Relaxed structures: InAs/In0.3125Al0.6875As0.5Sb0.5 on InP(001)

Each layer is strained to the substrate's lattice, and an alloy is one quasirandom cell.

A superlattice of the two layers (Al15As36In33Sb12), relaxed in r2SCAN:
96
Lattice="8.3226 0 0 0 8.3226 0 0 0 37.4388" pbc="T T T"
In 8.306 0.037 0.838
In 4.145 4.181 0.846
In 4.161 8.304 0.762
In 0.008 4.149 0.881
As 2.093 0.006 2.375
As 2.087 4.16 2.438
As 6.228 4.177 2.413
As 6.213 8.312 2.386
In 2.095 2.066 3.983
In 6.222 2.078 3.962
In 2.078 6.261 3.975
In 6.238 6.25 3.986
As 8.314 2.077 5.529
As 0 6.247 5.549
As 4.165 2.079 5.562
As 4.155 6.247 5.553
In 8.32 0.006 7.114
In 4.16 4.165 7.127
In 8.321 4.156 7.111
In 4.161 8.321 7.128
As 2.074 0.001 8.687
As 6.246 0 8.688
As 2.074 4.16 8.694
As 6.245 4.161 8.696
In 2.074 2.075 10.263
In 6.246 2.073 10.264
In 2.076 6.246 10.263
In 6.245 6.249 10.264
As 0 2.068 11.845
As 4.159 2.057 11.826
As 4.161 6.259 11.831
As 8.322 6.252 11.839
In 4.151 0 13.436
In 4.171 4.154 13.363
In 8.316 4.163 13.395
In 0.007 8.318 13.435
As 2.098 4.163 14.927
As 6.242 0.001 15.005
As 6.228 4.152 14.953
As 2.078 8.315 15.033
In 2.082 2.127 16.541
In 6.22 6.217 16.54
In 6.245 2.098 16.56
In 2.103 6.188 16.559
As 4.153 2.115 18.147
As 0.012 2.186 18.133
As 8.313 6.107 18.092
As 4.17 6.209 18.174
Al 4.146 0.014 19.426
In 0.052 8.289 19.532
Al 4.221 4.146 19.567
Al 8.252 4.167 19.586
As 6.226 4.125 20.976
Sb 6.13 0.014 21.08
Sb 2.088 4.221 21.138
Sb 2.236 8.242 21.2
In 6.134 6.109 22.67
In 6.205 2.187 22.752
Al 2.235 6.215 22.838
In 2.103 2.082 22.892
Sb 0.047 6.307 24.283
As 8.267 2.032 24.352
As 4.204 2.119 24.444
As 4.137 6.193 24.382
Al 4.247 8.315 25.709
Al 8.196 0.106 25.825
Al 4.171 4.161 25.809
In 0.004 4.092 25.936
As 6.181 0.033 27.248
Sb 2.101 0.032 27.266
As 2.24 4.124 27.314
As 6.095 4.147 27.323
Al 6.185 6.26 28.597
Al 6.111 2.084 28.701
Al 2.13 6.124 28.701
Al 2.229 2.192 28.805
Sb 8.307 2.191 30.183
Sb 8.283 6.103 30.156
As 4.197 2.123 30.273
Sb 4.194 6.243 30.307
Al 4.155 0.145 31.717
Al 4.264 4.058 31.814
In 0.073 8.293 31.799
Al 8.199 4.158 31.919
As 6.198 4.097 33.318
Sb 6.157 0.051 33.363
Sb 2.106 4.2 33.354
Sb 2.236 8.287 33.485
In 6.106 6.14 34.947
In 6.237 2.168 35.11
Al 2.237 6.2 35.053
In 2.071 2.124 35.187
Sb 0.064 6.233 36.515
As 4.096 6.2 36.616
As 4.178 2.12 36.711
As 8.292 2.114 36.713
